Relaxed surfaces of TlCsRb2At4 (P4/mmm)

Miller indices refer to the conventional cell with roughly a = 4.4 Å, c = 17.8 Å. A slab's termination, or an adsorbate's site, needn't be the most stable one. Unless it was free, the lattice is the bulk crystal's, which may come from another functional.

A (110) slab (16 At, 4 Cs, 8 Rb and 4 Tl atoms), relaxed in r2SCAN+rVV10:
32
Lattice="6.3024 0 0 0 17.8989 0 0 0 25.8335" pbc="T T F"
At 3.151 6.548 7.985
Cs 0 8.949 8.002
At 3.151 11.351 7.985
Rb 0 4.281 8.208
Rb 0 13.618 8.208
At 3.151 2.093 8.33
At 3.151 15.805 8.33
Tl 0 0 8.713
Cs 3.151 8.949 11.227
Tl 3.151 0 11.257
Rb 3.151 4.41 11.296
At 0 6.589 11.292
At 0 11.31 11.292
Rb 3.151 13.489 11.296
At 0 2.131 11.405
At 0 15.768 11.405
At 3.151 2.131 14.429
At 3.151 15.768 14.429
Rb 0 4.41 14.537
At 3.151 6.589 14.542
At 3.151 11.31 14.542
Rb 0 13.489 14.537
Tl 0 0 14.576
Cs 0 8.949 14.607
Tl 3.151 0 17.12
At 0 2.093 17.504
At 0 15.805 17.504
Rb 3.151 4.281 17.626
Rb 3.151 13.618 17.626
At 0 6.548 17.848
Cs 3.151 8.949 17.832
At 0 11.351 17.848

A (111) slab (32 At, 8 Cs, 16 Rb and 8 Tl atoms), relaxed in r2SCAN+rVV10:
64
Lattice="12.6047 0 0 3.1512 18.1742 0 0 0 28.7938" pbc="T T F"
At 3.038 1.793 8.784
At 9.567 1.789 8.785
Tl 12.606 0.1 8.911
Rb 6.303 3.884 8.951
Rb 12.605 4.161 9.02
At 3.168 6.344 9.141
At 9.438 6.342 9.138
Cs 6.298 8.747 9.527
Cs 12.609 8.772 9.541
At 3.15 11.188 9.906
At 9.454 11.175 9.894
Rb 6.334 13.41 10.474
Rb 12.572 13.416 10.476
At 3.151 15.555 10.893
At 9.453 15.625 10.942
Tl 6.593 17.772 11.546
Tl 12.311 17.77 11.545
At 6.301 1.606 11.918
At 12.605 1.577 11.913
Rb 3.149 3.8 12.09
Rb 9.456 3.799 12.088
At 6.302 5.947 12.406
At 12.607 5.952 12.429
Cs 3.157 8.273 12.737
Cs 9.449 8.266 12.726
At 6.309 10.592 13.143
At 12.596 10.59 13.146
Rb 3.15 12.716 13.492
Rb 9.453 12.759 13.467
At 6.287 14.975 13.965
At 12.62 14.974 13.966
Tl 3.151 17.071 14.314
Tl 9.454 17.092 14.48
At 3.166 1.014 14.829
At 9.438 1.015 14.828
Rb 12.605 3.23 15.327
Rb 6.303 3.273 15.302
At 9.462 5.398 15.648
At 3.145 5.396 15.651
Cs 6.297 7.716 16.057
Cs 12.609 7.723 16.068
At 3.152 10.041 16.387
At 9.451 10.036 16.365
Rb 6.305 12.189 16.704
Rb 12.602 12.19 16.706
At 3.153 14.383 16.876
At 9.453 14.411 16.881
Tl 6.011 16.391 17.247
Tl 12.898 16.393 17.249
At 6.303 0.433 17.901
At 12.605 0.364 17.852
Rb 3.119 2.578 18.319
Rb 9.486 2.573 18.318
At 6.303 4.801 18.888
At 12.604 4.813 18.9
Cs 3.156 7.241 19.267
Cs 9.449 7.216 19.253
At 6.286 9.645 19.652
At 12.62 9.647 19.655
Rb 9.453 11.828 19.773
Rb 3.15 12.105 19.843
Tl 9.453 15.889 19.883
At 6.416 14.196 20.01
At 12.491 14.2 20.009

A (104) slab (16 At, 4 Cs, 8 Rb and 4 Tl atoms), relaxed in r2SCAN+rVV10:
32
Lattice="4.4564 0 0 0 25.2612 0 0 0 26.0901" pbc="T T F"
At 2.228 6.168 8.047
Cs 0 9.543 8.107
At 2.228 12.885 8.165
Rb 0 2.987 8.35
Rb 0 15.999 8.429
At 2.228 25.042 8.384
At 2.228 19.115 8.508
Tl 0 22.093 8.782
Cs 0 6.341 11.328
Rb 0 12.802 11.33
At 2.228 3.059 11.448
At 2.228 9.633 11.361
At 2.228 15.941 11.525
Tl 0 18.917 11.452
Rb 0 25.192 11.524
At 2.228 22.028 11.59
At 2.228 12.771 14.5
At 2.228 6.479 14.642
Rb 0 9.607 14.566
Tl 0 15.882 14.638
At 2.228 18.858 14.565
At 2.228 25.166 14.729
Cs 0 3.197 14.762
Rb 0 21.997 14.76
Tl 0 12.706 17.308
At 2.228 15.684 17.582
Rb 0 6.55 17.74
At 2.228 9.757 17.706
Rb 0 18.8 17.661
At 2.228 21.914 17.925
At 2.228 3.37 18.044
Cs 0 25.255 17.983

A (112) slab (32 At, 8 Cs, 16 Rb and 8 Tl atoms), relaxed in r2SCAN+rVV10:
64
Lattice="12.6047 0 0 0 18.9761 0 0 0 28.2692" pbc="T T F"
Cs 3.133 9.634 8.029
At 0.114 11.787 8.746
At 6.16 11.781 8.725
Tl 0.027 18.973 8.934
At 9.607 1.67 9.059
At 3.056 1.791 9.089
Rb 9.411 13.645 9.519
Rb 6.363 3.713 9.592
Rb 12.588 4.01 9.707
Rb 3.159 13.975 9.674
At 3.151 6.305 10.031
At 9.435 6.106 10.202
At 12.482 15.946 10.399
At 6.356 16 10.479
Cs 6.44 8.509 11.006
Cs 12.447 8.533 11.042
Tl 9.21 17.967 11.425
Tl 3.5 18.055 11.436
At 3.149 10.66 11.867
At 9.437 10.745 11.933
At 0.01 0.957 12.13
At 6.322 0.973 12.131
Rb 0.001 12.75 12.526
Rb 6.287 12.783 12.502
Rb 3.155 3.109 12.658
Rb 9.463 3.096 12.667
At 0.019 5.201 13.332
At 6.276 5.196 13.291
At 3.13 14.893 13.338
At 9.469 14.888 13.379
Cs 3.145 7.414 14.1
Tl 0.029 16.89 14.051
Cs 9.448 7.376 14.169
Tl 6.332 16.876 14.218
At 6.321 9.589 14.937
At 3.166 18.878 14.89
At 9.433 18.873 14.932
At 12.578 9.594 14.978
Rb 3.161 11.693 15.602
Rb 9.457 11.68 15.611
Rb 6.303 2.04 15.743
Rb 12.59 2.006 15.768
At 0.02 13.816 16.138
At 6.312 13.833 16.139
At 3.134 4.045 16.336
At 9.451 4.13 16.402
Tl 9.803 15.711 16.833
Tl 2.907 15.799 16.845
Cs 6.145 6.256 17.227
Cs 0.137 6.281 17.263
At 0.053 17.765 17.79
At 6.18 17.819 17.87
At 3.132 8.684 18.067
At 9.453 8.485 18.238
Rb 9.461 0.814 18.595
Rb 6.285 10.78 18.562
Rb 0.06 11.077 18.677
Rb 3.108 1.145 18.75
At 9.359 12.998 19.18
At 3.304 13.12 19.21
Tl 6.329 14.792 19.335
At 6.417 3.003 19.524
At 12.462 3.009 19.544
Cs 9.435 5.155 20.24

A (214) slab (24 At, 6 Cs, 12 Rb and 6 Tl atoms), relaxed in r2SCAN+rVV10:
48
Lattice="9.9649 0 0 3.986 19.5939 0 0 0 25.6196" pbc="T T F"
Cs 4.207 11.577 8.045
At 11.166 8.918 8.1
At 7.229 14.258 8.063
Rb 8.168 6.45 8.229
Rb 10.186 16.683 8.315
At 5.198 4.044 8.383
At 13.127 19.204 8.417
Tl 2.081 1.782 8.871
At 6.854 9.508 9.878
Cs 9.855 12.107 9.934
At 12.872 14.712 9.913
Rb 3.834 7.082 9.994
At 4.871 0.018 10.111
At 10.77 4.681 10.08
Rb 5.876 17.151 10.058
Tl 7.672 2.34 10.16
Rb 9.966 8.098 11.819
Cs 6.013 13.078 11.835
At 3.026 10.506 11.896
At 9.029 15.643 11.942
At 7 5.634 11.995
Rb 12.017 18.072 11.95
At 1.111 0.957 12.076
Tl 4.14 3.292 12.069
At 2.875 6.341 13.544
At 6.951 1.664 13.625
Tl 9.811 4.006 13.551
Rb 5.92 8.82 13.67
At 8.908 11.249 13.678
At 4.946 16.385 13.723
Cs 11.924 13.813 13.785
Rb 7.971 18.793 13.801
At 3.181 2.617 15.54
Tl 6.279 4.957 15.46
At 9.08 7.28 15.509
Rb 0.152 0.216 15.626
Rb 2.096 9.741 15.562
At 5.065 12.18 15.707
Cs 8.081 14.785 15.686
At 11.082 17.383 15.742
Tl 1.905 5.515 16.749
At 8.753 3.254 17.237
At 4.81 7.688 17.202
Rb 7.75 10.208 17.305
Rb 5.783 0.848 17.39
At 6.771 17.973 17.52
At 10.708 12.634 17.556
Cs 3.765 15.315 17.575

A (103) slab (24 At, 6 Cs, 12 Rb and 6 Tl atoms), relaxed in r2SCAN+rVV10 with the first 18 atoms held:
48
Lattice="8.9129 0 0 0 22.3408 0 0 0 27.0912" pbc="T T F"
Tl 0 19.674 11.76
Tl 4.456 19.674 11.76
At 2.228 16.672 12.299
At 6.685 16.672 12.299
Rb 0 13.546 12.746
Rb 4.456 13.546 12.746
At 2.228 10.431 13.2
At 6.685 10.431 13.2
Cs 0 7.17 13.546
Cs 4.456 7.17 13.546
At 2.228 3.909 13.891
At 6.685 3.909 13.891
Rb 0 0.794 14.346
Rb 4.456 0.794 14.346
At 2.228 20.009 14.792
At 6.685 20.009 14.792
Tl 0 17.007 15.331
Tl 4.456 17.007 15.331
Tl 0 21.652 8.59
At 2.219 19.157 8.861
At 6.694 19.157 8.861
Rb 4.456 16.15 9.274
Rb 0 16.16 9.266
At 2.227 13.116 9.542
At 6.685 13.116 9.542
Cs 0 9.909 9.948
Cs 4.456 9.913 9.949
At 2.232 6.644 10.248
At 6.681 6.644 10.248
Rb 4.456 3.589 10.816
Rb 0 3.631 10.862
At 2.192 0.49 11.148
At 6.721 0.49 11.148
At 2.265 13.851 15.943
At 6.648 13.851 15.943
Rb 4.456 10.71 16.23
Rb 0 10.752 16.275
At 2.225 7.697 16.843
At 6.688 7.697 16.843
Cs 0 4.427 17.143
Cs 4.456 4.431 17.143
At 2.229 1.224 17.549
At 6.684 1.224 17.549
Rb 0 20.531 17.818
Rb 4.456 20.521 17.825
At 2.238 17.524 18.23
At 6.675 17.524 18.23
Tl 4.456 15.029 18.501

A (118) slab (24 At, 6 Cs, 12 Rb and 6 Tl atoms), relaxed in r2SCAN+rVV10 with the first 16 atoms held:
48
Lattice="6.3024 0 0 0 30.9174 0 0 0 25.7756" pbc="T T F"
At 0 1.219 11.839
At 0 24.415 11.849
Rb 0 28.28 11.85
Cs 0 5.181 11.976
Tl 0 20.64 11.976
At 0 9.143 12.113
Rb 0 13 12.102
At 0 16.865 12.102
At 3.151 21.845 13.674
Rb 3.151 25.71 13.674
At 3.151 29.567 13.663
Cs 3.151 2.612 13.8
Tl 3.151 18.07 13.8
At 3.151 6.574 13.937
Rb 3.151 10.431 13.926
At 3.151 14.295 13.926
At 0 6.695 8.13
At 0 29.694 8.247
Rb 0 2.737 8.27
Cs 0 10.683 8.255
At 0 14.647 8.34
Rb 0 18.402 8.498
At 0 22.128 8.463
Tl 0 25.753 8.667
At 3.151 3.661 9.927
At 3.151 26.699 9.952
Rb 3.151 30.64 10.004
Cs 3.151 7.632 10.142
At 3.151 11.657 10.219
Rb 3.151 15.421 10.243
At 3.151 19.259 10.242
Tl 3.151 22.879 10.181
At 0 19.452 15.534
Rb 0 23.29 15.533
Cs 0 0.16 15.634
Tl 0 15.831 15.595
At 0 27.053 15.557
At 0 4.132 15.849
Rb 0 8.07 15.771
At 0 12.011 15.824
Tl 3.151 12.957 17.109
At 3.151 16.582 17.313
Rb 3.151 20.308 17.278
At 3.151 24.063 17.435
Rb 3.151 5.056 17.506
At 3.151 9.016 17.529
Cs 3.151 28.027 17.521
At 3.151 1.098 17.645

A (210) slab (24 At, 6 Cs, 12 Rb and 6 Tl atoms), relaxed in r2SCAN+rVV10:
48
Lattice="9.9649 0 0 0 17.8989 0 0 0 28.3379" pbc="T T F"
At 1.421 11.501 8.14
At 1.4 1.897 8.566
Cs 4.198 9.037 9.002
Rb 4.185 13.639 9.217
Rb 4.238 4.156 9.309
Tl 4.099 0.152 9.885
At 7.054 6.565 10.03
At 6.924 11.355 10.072
At 7.01 2.103 10.28
At 7.005 15.816 10.39
Cs 9.906 9.101 10.938
Rb 9.845 13.422 10.997
Rb 9.911 4.272 11.101
Tl 9.81 0.115 11.229
At 2.876 6.582 11.788
At 2.676 15.706 11.928
At 3.031 11.298 12.276
At 3.173 2.104 12.522
Cs 6 8.918 13.113
Tl 6.22 0.055 13.215
Rb 6.081 4.419 13.198
Rb 5.975 13.479 13.155
At 9.011 2.145 14.114
At 9.029 6.604 14.155
At 8.907 11.295 14.183
At 8.926 15.754 14.224
Rb 1.891 13.48 15.14
Tl 1.752 17.844 15.123
Rb 1.997 4.42 15.183
Cs 1.972 8.981 15.225
At 4.799 15.794 15.816
At 4.941 6.601 16.062
At 5.296 2.193 16.41
At 5.096 11.317 16.55
Tl 8.127 17.784 17.109
Rb 8.026 13.627 17.237
Rb 8.092 4.477 17.341
Cs 8.031 8.798 17.4
At 0.967 2.083 17.948
At 0.962 15.796 18.058
At 1.048 6.544 18.266
At 0.918 11.334 18.308
Tl 3.873 17.747 18.453
Rb 3.734 13.742 19.029
Rb 3.787 4.26 19.121
Cs 3.774 8.862 19.336
At 6.572 16.002 19.772
At 6.551 6.398 20.198
